Relaxed structures from a DFT study of the aqueous cleavage of the Zr-O bond of Zr(OH)3-OSi(OH)3 (a cluster model of a silicate of Zr) by HF with H3O⁺; 3 further explicit waters, its parts already together

They can include metastable forms and fragments. Learned potentials proposed many of the starting structures.

The reactants' complex (1 F, 16 H, 11 O, 1 Si and 1 Zr atoms, charge +1, singlet), relaxed in B3LYP-D4 in a continuum of water:
30
pbc="F F F"
O -1.488 3.238 1.234
Si -0.517 1.929 1.346
O -1.507 0.786 2.008
O 0.768 2.257 2.296
O 0.002 1.408 -0.105
Zr 0.578 0.057 -1.416
O -0.003 -1.723 -0.141
O -1.516 -0.164 -2.065
O 1.154 1.098 -2.954
F 2.429 0.258 2.069
O 0.338 -1.233 2.42
O 2.45 -0.131 -0.337
O 1.138 -1.743 -2.665
O -3.099 -0.33 -0.015
H -1.157 4.03 0.784
H -1.019 -0.014 2.314
H 1.49 1.57 2.264
H 0.116 -1.624 0.853
H -2.198 -0.232 -1.312
H 1.424 1.073 -3.881
H 1.505 -1.715 -3.563
H -0.89 -2.092 -0.281
H 1.209 -0.746 2.417
H 0.407 -1.941 3.078
H 3.109 -0.802 -0.574
H 2.484 0.026 0.7
H 1.088 -2.672 -2.389
H -1.758 -0.806 -2.752
H -3.928 0.171 -0.077
H -2.609 0.067 0.743

The products' complex (1 F, 16 H, 11 O, 1 Si and 1 Zr atoms, charge +1, singlet), relaxed in B3LYP-D4 in a continuum of water:
30
pbc="F F F"
O -0.113 0.895 -1.857
Si -1.278 1.806 -1.177
O -2.561 0.927 -0.662
O -0.533 2.429 0.146
O -1.867 2.945 -2.182
Zr 1.943 -1.016 1.382
O 0.218 -1.888 0.201
O 0.334 0.5 1.945
O 3.423 0.121 2.057
F 3.009 -2.431 0.484
O -1.972 -0.849 1.39
O 1.424 -1.964 3.017
O 2.085 0.294 -0.466
O -0.294 -1.668 -2.492
H -0.289 -0.024 -2.198
H -3.27 0.693 -1.28
H -0.961 3.15 0.634
H 0.126 -1.852 -0.781
H 0.188 1.261 1.337
H 3.966 0.811 1.652
H 1.287 0.563 -0.995
H -0.67 -1.65 0.574
H -2.694 -1.287 1.865
H -2.384 -0.263 0.717
H -1.263 3.46 -2.739
H 0.809 -2.057 3.755
H 2.675 1.062 -0.429
H -0.555 0.073 2.006
H -1.137 -2.073 -2.752
H 0.354 -1.968 -3.15

An intermediate (1 F, 16 H, 11 O, 1 Si and 1 Zr atoms, charge +1, singlet), relaxed in B3LYP-D4 in a continuum of water:
30
pbc="F F F"
O 2.433 0.349 -2.279
Si 1.374 -0.922 -2.326
O 0.01 -0.538 -3.146
O 2.127 -2.115 -3.158
O 1.068 -1.286 -0.789
Zr 0.217 -1.438 1.006
O -1.692 -0.5 0.195
O 0.635 0.724 1.373
O -0.711 -3.159 0.904
F 1.834 -1.995 2.007
O 1.167 2.263 -0.732
O -0.838 -1.135 3.018
O -1.266 1.386 -1.624
O -1.1 1.535 3.311
H 2.776 0.69 -3.12
H -0.562 0.145 -2.724
H 1.621 -2.899 -3.417
H -2.353 -1.115 -0.159
H 0.853 1.337 0.616
H -1.539 -3.643 1.009
H -1.948 2.011 -1.912
H -1.602 0.241 -0.47
H 1.572 3.136 -0.617
H 1.773 1.739 -1.305
H -1.615 -1.686 3.203
H -1.065 -0.206 3.277
H -0.49 1.92 -1.332
H 0.068 1.214 2.016
H -1.937 1.956 3.058
H -0.81 1.993 4.116

An intermediate (1 F, 16 H, 11 O, 1 Si and 1 Zr atoms, charge +1, singlet), relaxed in B3LYP-D4 in a continuum of water:
30
pbc="F F F"
O 1.802 -1.901 1.145
Si 1.63 -0.383 1.694
O 2.859 0.61 1.348
O 1.455 -0.45 3.316
O 0.28 0.308 0.971
Zr -0.086 2.009 -0.544
O 0.896 0.529 -1.913
O -1.881 0.743 -1.127
O -0.254 3.244 -2.014
F -1.34 2.832 0.744
O -1.862 -1.062 1.75
O 1.679 2.65 0.217
O -1.806 -1.907 -0.845
O 0.83 -2.048 -1.367
H 1.53 -2.065 0.205
H 2.578 1.473 0.922
H 0.977 -1.195 3.71
H 0.902 -0.465 -1.772
H -2.756 1.021 -0.812
H -0.225 3.755 -2.83
H -2.522 -2.467 -1.183
H 0.854 0.688 -2.869
H -1.694 -1.609 2.534
H -2.645 -0.531 1.968
H 1.118 -2.694 -2.03
H 2.211 3.332 -0.22
H -1.929 -1.845 0.131
H -1.877 -0.255 -1.112
H -0.577 -0.145 1.231
H -0.146 -2.171 -1.247
